Relaxed structures: P-4m2 AlGaAs2(100) [zincblende (110)] on P21/c Ba3As14(010)

3 cells of AlGaAs2(100) on 1 of Ba3As14(010), with [011] along [100]; the film is strained by +2.7% and −0.9% in the plane and −0.3% along its normal. The learned potential PET-MAD placed the film on the substrate, for up to three pairs of terminations. DFT then relaxed up to 6 Å on each side of the interface, with the rest of the substrate held and the rest of the film rigid, and the same atoms of each slab alone.

The interface (18 Al, 92 As, 12 Ba and 18 Ga atoms), relaxed in r2SCAN+rVV10:
140
Lattice="6.8782 0 0 -0.0321 10.0673 0 0 0 64.8" pbc="T T F"
As 1.077 8.619 6.607
As 2.746 7.128 7.554
As 1.454 5.113 7.986
As 6.264 8.39 8.23
Ba 1.793 0.874 8.763
As 6.52 6.113 9.151
As 2.905 8.13 9.8
As 6.079 1.896 10.502
As 0.6 8.009 10.453
Ba 3.466 5.042 10.628
As 3.862 1.777 11.344
As 0.4 3.762 11.628
As 0.667 1.395 12.48
Ba 4.742 8.783 12.662
As 5.676 4.774 13.08
As 4.279 2.815 13.517
As 2.549 6.353 13.561
As 6.004 1.319 14.331
As 0.823 7.849 14.376
As 2.221 9.808 14.813
Ba 1.319 3.749 15.23
As 4.092 6.428 15.412
As 3.797 8.79 16.288
As 0.427 6.801 16.549
As 4.18 3.163 17.317
Ba 0 0 17.366
As 2.666 6.904 17.416
As 6.419 3.266 18.184
As 3.049 1.278 18.445
As 2.754 3.639 19.32
Ba 5.527 6.318 19.503
As 4.625 0.26 19.92
As 6.023 2.218 20.357
As 0.842 8.748 20.402
As 4.297 3.714 21.172
As 2.567 7.252 21.216
As 1.17 5.293 21.653
Ba 2.104 1.285 22.071
As 6.177 8.673 22.253
As 6.472 6.311 23.129
As 2.964 8.3 23.39
As 6.121 1.871 24.158
Ba 3.423 5.034 24.207
As 0.725 8.197 24.256
As 3.882 1.768 25.024
As 0.374 3.756 25.285
As 0.669 1.394 26.161
Ba 4.742 8.783 26.343
As 5.676 4.774 26.761
As 4.279 2.815 27.198
As 2.549 6.353 27.243
As 6.004 1.319 28.012
As 0.823 7.849 28.057
As 2.221 9.808 28.494
Ba 1.278 3.801 28.915
As 4.075 6.338 29.085
As 3.815 8.704 29.939
As 0.394 6.934 30.24
As 3.763 2.315 30.898
As 2.612 6.854 31.053
Ba 6.775 0.274 31.26
As 5.826 3.535 31.372
As 3.154 0.334 32.4
As 2.205 2.606 32.782
Ba 5.326 6.415 32.877
As 5.857 2.92 33.726
As 4.78 9.478 33.852
As 3.66 3.883 34.249
As 1.464 9.715 35.758
Al 3.866 0.221 35.943
As 6.209 6.337 35.971
Al 6.26 3.909 36.084
As 4.07 2.739 36.336
Al 1.415 7.42 36.434
Ga 0.553 0.357 37.899
As 0.541 2.868 37.975
As 2.856 6.264 38.011
Ga 5.148 7.16 38.026
As 5.067 9.622 37.982
Ga 2.775 3.784 38.111
Al 3.964 0.387 39.99
As 3.977 2.885 40.033
Al 6.272 3.754 39.979
As 6.261 6.243 40.008
Al 1.673 7.135 40.013
As 1.626 9.619 39.975
Ga 0.533 0.389 41.997
As 0.516 2.889 41.996
Ga 2.815 3.745 41.997
As 2.798 6.245 41.996
Ga 5.097 7.1 41.997
As 5.081 9.6 41.996
Al 3.968 0.385 43.987
As 3.965 2.868 43.987
Al 6.25 3.741 43.987
As 6.247 6.224 43.987
Al 1.654 7.097 43.987
As 1.651 9.58 43.987
Ga 0.533 0.389 45.979
As 0.516 2.889 45.978
Ga 2.815 3.745 45.979
As 2.798 6.245 45.978
Ga 5.097 7.1 45.979
As 5.081 9.6 45.978
Al 3.968 0.385 47.97
As 3.965 2.868 47.97
Al 6.25 3.741 47.97
As 6.247 6.224 47.97
Al 1.654 7.097 47.97
As 1.651 9.58 47.97
Ga 0.533 0.389 49.962
As 0.516 2.889 49.961
Ga 2.815 3.745 49.962
As 2.798 6.245 49.961
Ga 5.097 7.1 49.962
As 5.081 9.6 49.961
Al 3.968 0.385 51.952
As 3.965 2.868 51.952
Al 6.25 3.741 51.952
As 6.247 6.224 51.952
Al 1.654 7.097 51.952
As 1.651 9.58 51.952
Ga 0.516 0.39 53.923
Ga 2.798 3.745 53.923
Ga 5.08 7.101 53.923
As 0.49 2.89 53.962
As 2.772 6.246 53.962
As 5.054 9.602 53.962
As 3.97 2.857 55.915
As 6.252 6.213 55.915
As 1.656 9.569 55.915
Al 3.975 0.371 56.025
Al 6.257 3.727 56.025
Al 1.661 7.082 56.025
Ga 0.185 0.62 57.455
Ga 2.467 3.976 57.455
Ga 4.749 7.332 57.455
As 0.377 2.956 58.145
As 2.659 6.312 58.145
As 4.941 9.667 58.145

The strained slab of P-4m2 AlGaAs2(100) [zincblende (110)] alone (18 Al, 36 As and 18 Ga atoms), relaxed in r2SCAN+rVV10:
72
Lattice="6.8782 0 0 -0.0321 10.0673 0 0 0 35.84" pbc="T T F"
As 3.768 2.903 6.744
As 6.05 6.259 6.744
As 1.454 9.615 6.744
Al 3.587 0.56 7.397
Al 5.869 3.916 7.397
Al 1.272 7.272 7.397
Ga 0.504 0.315 8.876
Ga 2.786 3.671 8.876
Ga 5.068 7.027 8.876
As 0.482 2.811 8.957
As 2.764 6.167 8.957
As 5.046 9.523 8.957
As 3.905 2.835 10.928
As 6.187 6.191 10.928
As 1.591 9.546 10.928
Al 3.928 0.34 10.958
Al 6.21 3.696 10.958
Al 1.614 7.051 10.958
Ga 0.493 0.328 12.94
As 0.477 2.828 12.939
Ga 2.775 3.683 12.94
As 2.759 6.183 12.939
Ga 5.057 7.039 12.94
As 5.041 9.539 12.939
Al 3.929 0.324 14.93
As 3.925 2.807 14.931
Al 6.211 3.68 14.93
As 6.207 6.163 14.931
Al 1.614 7.035 14.93
As 1.611 9.518 14.931
Ga 0.493 0.328 16.922
As 0.477 2.828 16.921
Ga 2.775 3.683 16.922
As 2.759 6.183 16.921
Ga 5.057 7.039 16.922
As 5.041 9.539 16.921
Al 3.929 0.324 18.913
As 3.925 2.807 18.913
Al 6.211 3.68 18.913
As 6.207 6.163 18.913
Al 1.614 7.035 18.913
As 1.611 9.518 18.913
Ga 0.493 0.328 20.905
As 0.477 2.828 20.904
Ga 2.775 3.683 20.905
As 2.759 6.183 20.904
Ga 5.057 7.039 20.905
As 5.041 9.539 20.904
Al 3.929 0.324 22.895
As 3.925 2.807 22.895
Al 6.211 3.68 22.895
As 6.207 6.163 22.895
Al 1.614 7.035 22.895
As 1.611 9.518 22.895
Ga 0.476 0.328 24.867
As 0.45 2.829 24.905
Ga 2.759 3.684 24.867
As 2.732 6.185 24.905
Ga 5.041 7.04 24.867
As 5.014 9.541 24.905
As 3.93 2.796 26.858
As 6.212 6.152 26.858
As 1.616 9.507 26.858
Al 3.936 0.31 26.968
Al 6.218 3.666 26.968
Al 1.621 7.021 26.968
Ga 0.145 0.559 28.398
Ga 2.428 3.914 28.398
Ga 4.71 7.27 28.398
As 0.337 2.895 29.088
As 2.619 6.25 29.088
As 4.901 9.606 29.088

The interface (18 Al, 92 As, 12 Ba and 18 Ga atoms), relaxed in r2SCAN+rVV10:
140
Lattice="6.8782 0 0 -0.0321 10.0673 0 0 0 64.8" pbc="T T F"
As 1.077 8.619 6.589
As 2.746 7.128 7.536
As 1.454 5.113 7.968
As 6.264 8.39 8.212
Ba 1.793 0.874 8.745
As 6.52 6.113 9.133
As 2.905 8.13 9.783
As 0.6 8.009 10.435
As 6.079 1.896 10.484
Ba 3.466 5.042 10.61
As 3.862 1.777 11.326
As 0.4 3.762 11.61
As 0.667 1.395 12.463
Ba 4.742 8.783 12.644
As 5.676 4.774 13.062
As 4.279 2.815 13.499
As 2.549 6.353 13.543
As 6.004 1.319 14.313
As 0.823 7.849 14.358
As 2.221 9.808 14.795
Ba 1.319 3.749 15.213
As 4.092 6.428 15.395
As 3.797 8.79 16.27
As 0.427 6.801 16.531
Ba 0 0 17.349
As 4.18 3.163 17.299
As 2.666 6.904 17.398
As 6.419 3.266 18.166
As 3.049 1.278 18.427
As 2.754 3.639 19.303
Ba 5.527 6.318 19.485
As 4.625 0.26 19.902
As 6.023 2.218 20.339
As 0.842 8.748 20.384
As 4.297 3.714 21.154
As 2.567 7.252 21.198
As 1.17 5.293 21.636
Ba 2.104 1.285 22.053
As 6.177 8.673 22.235
As 6.472 6.311 23.111
As 2.964 8.3 23.372
As 6.121 1.871 24.14
Ba 3.423 5.034 24.189
As 0.725 8.197 24.239
As 3.882 1.768 25.006
As 0.374 3.756 25.268
As 0.669 1.394 26.143
Ba 4.742 8.783 26.325
As 5.676 4.774 26.743
As 4.279 2.815 27.18
As 2.549 6.353 27.225
As 6.004 1.319 27.995
As 0.823 7.849 28.039
As 2.221 9.808 28.476
Ba 1.269 3.804 28.89
As 4.074 6.337 29.069
As 3.821 8.705 29.918
As 0.393 6.946 30.228
As 3.761 2.35 30.894
As 2.612 6.859 31.037
Ba 6.765 0.287 31.223
As 5.843 3.53 31.382
As 3.147 0.354 32.376
As 2.201 2.618 32.786
Ba 5.321 6.432 32.846
As 5.859 2.889 33.738
As 4.76 9.513 33.857
As 3.677 3.888 34.222
As 1.435 9.763 35.752
Ga 3.85 0.254 35.962
As 6.167 6.407 35.955
Ga 6.228 3.974 36.131
As 4.032 2.783 36.334
Ga 1.376 7.479 36.456
Al 0.526 0.418 37.895
As 0.527 2.917 37.997
As 2.818 6.324 38.021
Al 5.11 7.198 38.011
As 5.054 9.66 37.994
Al 2.75 3.853 38.099
Ga 3.935 0.439 39.988
As 3.939 2.939 40.024
Ga 6.234 3.806 39.988
As 6.218 6.296 40.002
Ga 1.628 7.193 40.023
As 1.591 9.679 39.97
Al 0.505 0.463 41.988
As 0.502 2.946 41.989
Al 2.787 3.819 41.988
As 2.784 6.302 41.989
Al 5.069 7.175 41.988
As 5.066 9.657 41.989
Ga 3.948 0.467 43.98
As 3.931 2.967 43.98
Ga 6.23 3.822 43.98
As 6.213 6.322 43.98
Ga 1.633 7.178 43.98
As 1.617 9.678 43.98
Al 0.505 0.463 45.971
As 0.502 2.946 45.971
Al 2.787 3.819 45.971
As 2.784 6.302 45.971
Al 5.069 7.175 45.971
As 5.066 9.657 45.971
Ga 3.948 0.467 47.963
As 3.931 2.967 47.962
Ga 6.23 3.822 47.963
As 6.213 6.322 47.962
Ga 1.633 7.178 47.963
As 1.617 9.678 47.962
Al 0.505 0.463 49.953
As 0.502 2.946 49.953
Al 2.787 3.819 49.953
As 2.784 6.302 49.953
Al 5.069 7.175 49.953
As 5.066 9.657 49.953
Ga 3.948 0.467 51.945
As 3.931 2.967 51.944
Ga 6.23 3.822 51.945
As 6.213 6.322 51.944
Ga 1.633 7.178 51.945
As 1.617 9.678 51.944
Al 0.502 0.481 53.924
As 0.489 2.972 53.947
Al 2.784 3.837 53.924
As 2.771 6.328 53.947
Al 5.066 7.193 53.924
As 5.053 9.684 53.947
As 3.938 2.95 55.919
As 6.221 6.306 55.919
As 1.624 9.662 55.919
Ga 3.958 0.454 56.002
Ga 6.24 3.809 56.002
Ga 1.644 7.165 56.002
Al 0.164 0.693 57.481
Al 2.446 4.049 57.481
Al 4.728 7.404 57.481
As 0.344 3.037 58.133
As 2.626 6.392 58.133
As 4.908 9.748 58.133

The strained slab of P-4m2 AlGaAs2(100) [zincblende (110)] alone (18 Al, 36 As and 18 Ga atoms), relaxed in r2SCAN+rVV10:
72
Lattice="6.8782 0 0 -0.0321 10.0673 0 0 0 35.84" pbc="T T F"
As 3.755 2.987 6.758
As 6.037 6.343 6.758
As 1.441 9.699 6.758
Ga 3.567 0.649 7.439
Ga 5.849 4.005 7.439
Ga 1.253 7.361 7.439
Al 0.477 0.401 8.875
Al 2.759 3.757 8.875
Al 5.041 7.112 8.875
As 0.468 2.887 8.978
As 2.75 6.243 8.978
As 5.032 9.599 8.978
As 3.867 2.915 10.929
As 6.149 6.271 10.929
As 1.553 9.627 10.929
Ga 3.893 0.418 10.972
Ga 6.175 3.773 10.972
Ga 1.579 7.129 10.972
Al 0.462 0.414 12.942
As 0.459 2.897 12.942
Al 2.744 3.77 12.942
As 2.74 6.253 12.942
Al 5.026 7.126 12.942
As 5.023 9.609 12.942
Ga 3.904 0.418 14.934
As 3.888 2.918 14.933
Ga 6.186 3.774 14.934
As 6.17 6.274 14.933
Ga 1.59 7.129 14.934
As 1.574 9.629 14.933
Al 0.462 0.414 16.924
As 0.459 2.897 16.924
Al 2.744 3.77 16.924
As 2.74 6.253 16.924
Al 5.026 7.126 16.924
As 5.023 9.609 16.924
Ga 3.904 0.418 18.916
As 3.888 2.918 18.915
Ga 6.186 3.774 18.916
As 6.17 6.274 18.915
Ga 1.59 7.129 18.916
As 1.574 9.629 18.915
Al 0.462 0.414 20.906
As 0.459 2.897 20.907
Al 2.744 3.77 20.906
As 2.74 6.253 20.907
Al 5.026 7.126 20.906
As 5.023 9.609 20.907
Ga 3.904 0.418 22.898
As 3.888 2.918 22.898
Ga 6.186 3.774 22.898
As 6.17 6.274 22.898
Ga 1.59 7.129 22.898
As 1.574 9.629 22.898
Al 0.459 0.432 24.878
As 0.446 2.924 24.901
Al 2.741 3.788 24.878
As 2.728 6.279 24.901
Al 5.023 7.144 24.878
As 5.01 9.635 24.901
As 3.895 2.902 26.872
As 6.178 6.258 26.872
As 1.581 9.613 26.872
Ga 3.915 0.405 26.956
Ga 6.197 3.761 26.956
Ga 1.601 7.116 26.956
Al 0.12 0.644 28.435
Al 2.402 4 28.435
Al 4.685 7.355 28.435
As 0.301 2.988 29.087
As 2.583 6.344 29.087
As 4.865 9.699 29.087
